Relaxed structures: P4/mmm CoPt(101) on Fm-3m LaMg3(111)

2 cells of CoPt(101) on 1 of LaMg3(111), with [11-1] along [10-1]; the film is strained by +0.0% and −1.2% in the plane and +0.6% along its normal. The learned potential PET-MAD placed the film on the substrate, for up to three pairs of terminations. DFT then relaxed up to 6 Å on each side of the interface, with the rest of the substrate held and the rest of the film rigid, and the same atoms of each slab alone.

The slab of Fm-3m LaMg3(111) alone (3 La and 9 Mg atoms), relaxed in r2SCAN+rVV10:
12
Lattice="5.2818 0 0 -2.6409 4.5742 0 0 0 25.6" pbc="T T F"
Mg 0.001 3.056 7.168
Mg 0.002 0.007 7.733
La 2.642 1.533 8.903
Mg 0.003 3.056 10.125
Mg 0.001 0.001 11.099
Mg 2.641 1.525 12.187
La 0 3.049 13.265
Mg -2.636 4.571 14.325
Mg 2.644 1.522 15.387
Mg -0.006 3.052 16.548
La -2.638 4.571 17.538
Mg 2.656 1.514 18.577

The strained slab of P4/mmm CoPt(101) alone (12 Co and 12 Pt atoms), relaxed in r2SCAN+rVV10:
24
Lattice="5.2818 0 0 -2.6409 4.5742 0 0 0 24" pbc="T T F"
Pt -1.171 2.225 6.566
Co 1.424 2.253 6.62
Pt 0.148 4.511 6.566
Co -2.548 4.545 6.652
Co 4.023 0.748 8.715
Co 0.058 3.035 8.726
Pt 1.401 0.741 8.764
Pt 2.716 3.021 8.763
Pt 0.045 1.518 10.916
Co 2.681 1.522 10.925
Co -1.277 3.806 10.919
Pt 1.366 3.806 10.915
Co 0.022 0.006 13.091
Pt 2.663 0.006 13.091
Pt -1.298 2.293 13.091
Co 1.343 2.293 13.091
Pt 1.311 0.786 15.273
Co 3.952 0.786 15.273
Co -0.01 3.074 15.273
Pt 2.631 3.074 15.273
Pt -0.042 1.567 17.455
Co 2.599 1.567 17.455
Co -1.362 3.854 17.455
Pt 1.279 3.854 17.455

The interface (12 Co, 3 La, 9 Mg and 12 Pt atoms), relaxed in r2SCAN+rVV10:
36
Lattice="5.2818 0 0 -2.6409 4.5742 0 0 0 38.4" pbc="T T F"
Mg 2.645 1.53 6.984
Mg 0.006 3.052 8.232
Mg 0.005 0.003 8.511
La 2.643 1.532 10.067
Mg 0.005 3.055 11.267
Mg 0 0 12.248
Mg 2.641 1.525 13.326
La -0.008 3.051 14.534
Mg 5.273 0.001 15.386
Mg 2.602 1.536 16.553
Mg -0.087 3.081 17.925
La 5.213 0.021 18.513
Pt 2.592 0.006 20.286
Pt 3.91 2.288 20.284
Co 1.284 2.283 20.441
Co 5.172 0.035 20.88
Co -0.032 3.037 22.512
Co 3.879 0.78 22.689
Pt 1.324 0.744 22.764
Pt 2.631 3.009 22.764
Pt -0.156 1.589 24.838
Pt 1.158 3.865 24.837
Co 2.481 1.585 24.945
Co -1.485 3.874 24.92
Pt 2.499 0.049 27.042
Co 5.14 0.049 27.042
Co 1.179 2.336 27.042
Pt 3.82 2.336 27.042
Pt 1.147 0.829 29.224
Co 3.788 0.829 29.224
Co -0.173 3.116 29.224
Pt 2.468 3.116 29.224
Pt -0.205 1.61 31.406
Co 2.436 1.61 31.406
Co -1.526 3.897 31.406
Pt 1.115 3.897 31.406

The slab of Fm-3m LaMg3(111) alone (3 La and 9 Mg atoms), relaxed in r2SCAN+rVV10:
12
Lattice="5.2818 0 0 -2.6409 4.5742 0 0 0 25.6" pbc="T T F"
Mg 2.645 1.53 6.925
Mg 0.006 3.052 8.173
Mg 0.005 0.003 8.452
La 2.643 1.532 10.008
Mg 0.005 3.055 11.208
Mg 0 0 12.189
Mg 2.641 1.525 13.267
La 0.002 3.047 14.393
Mg 5.276 0.002 15.475
Mg 2.634 1.526 16.582
Mg -0.004 3.049 17.581
La 5.275 0.001 18.706

The interface (12 Co, 3 La, 9 Mg and 12 Pt atoms), relaxed in r2SCAN+rVV10:
36
Lattice="5.2818 0 0 -2.6409 4.5742 0 0 0 38.4" pbc="T T F"
La 0.001 0.008 6.92
Mg 2.645 1.53 8.09
Mg -0.001 3.053 9.027
Mg 0.001 0.002 10.117
La 2.64 1.527 11.241
Mg 0 3.049 12.279
Mg 0 0 13.357
Mg 2.627 1.533 14.394
La -0.011 3.058 15.491
Mg 2.659 1.533 17.734
Mg -2.596 4.566 18.142
Mg 0.045 3.045 18.589
Pt 0.288 1.356 20.537
Pt 1.617 3.652 20.544
Co 2.89 1.378 20.598
Co -1.143 3.693 20.732
Co 1.553 2.167 22.745
Pt -1.07 2.157 22.786
Co -2.427 4.466 22.805
Pt 0.251 4.451 22.785
Pt 1.521 0.649 24.942
Pt 2.84 2.934 24.942
Co 4.152 0.656 24.968
Co 0.19 2.944 24.958
Pt 0.191 1.414 27.116
Co 2.832 1.414 27.116
Co -1.129 3.701 27.116
Pt 1.511 3.701 27.116
Pt -1.161 2.195 29.298
Co 1.48 2.195 29.298
Co -2.482 4.482 29.298
Pt 0.159 4.482 29.298
Pt 1.448 0.689 31.48
Co 4.089 0.689 31.48
Co 0.127 2.976 31.48
Pt 2.768 2.976 31.48

The slab of Fm-3m LaMg3(111) alone (3 La and 9 Mg atoms), relaxed in r2SCAN+rVV10:
12
Lattice="5.2818 0 0 -2.6409 4.5742 0 0 0 25.6" pbc="T T F"
La 0.001 0.008 6.937
Mg 2.645 1.53 8.107
Mg -0.001 3.053 9.044
Mg 0.001 0.002 10.134
La 2.64 1.527 11.258
Mg 0 3.049 12.296
Mg 0 0 13.374
Mg 2.638 1.526 14.415
La 0.004 3.047 15.602
Mg -2.634 4.569 17.159
Mg 2.633 1.528 17.477
Mg -0.002 3.049 18.651
